KAuBr2 (P-3m1)

This crystal was modelled from KTlI2 (P-3m1; itself a randomly generated crystal) by replacing I by Br, then replacing Tl by Au.

How was it computed?
We optimised the atoms and lattice with plane-wave PBE in GPAW, keeping the symmetry. We then ran G0W0@PBE (VASP) on the result. For comparison we relaxed it with the machine-learned potential PET-MAD-S 1.6.

Computing times, on virtual CPUs of a shared server
Method | k-points | One run
PBE (GPAW) | 7×7×3 | 26 s on 2 CPUs
LAK (VASP) | 7×7×3 | not given
HSE03 (VASP) | 4×4×2 | not given
G0W0@PBE (VASP) | 3×3×2 | not given
PET-MAD-S 1.6 | n/a | under 1 s on 1 CPU
One run is the wall time to compute the 4-atom cell from scratch, at fixed geometry with those k-points, plus any analysis of its bands, orbitals and charges, which differs between methods.

A machine-learned potential finds that this structure, once disturbed, distorts and gains at least 236 meV per atom. The G0W0@PBE gap is rough, as its k-mesh is coarse. The formation energy's elemental references include the Br2 molecule.

Where are the atoms?
data_KAuBr2
_symmetry_space_group_name_H-M 'P-3m1'
_symmetry_Int_Tables_number 164
_cell_length_a 4.42
_cell_length_b 4.42
_cell_length_c 7.204
_cell_angle_alpha 90
_cell_angle_beta 90
_cell_angle_gamma 120
loop_
_atom_site_label
_atom_site_fract_x
_atom_site_fract_y
_atom_site_fract_z
K1 0 0 0.5
Br1 0.6667 0.3333 0.207
Au1 0 0 0

What is known of its stability?
At 0 K, PBE finds a vibration that is very soft or unstable, though optB88-vdW in the program VASP finds no imaginary vibration at the zone centre.

What does the calculation predict?
Band gap (eV): PBE gives 0.95, G0W0@PBE gives 2.16
Formation energy (eV/atom): PBE gives −0.803, PET-MAD-S 1.6 gives −0.936
Volume per atom (Å³): PBE gives 30.47, PET-MAD-S 1.6 gives 29.30
Harmonic-mean electron mass (m_e): PBE gives 0.316

In PBE the gap is indirect; the valence edge is mainly Au d and Br p; the conduction edge is mainly Au s and Br s.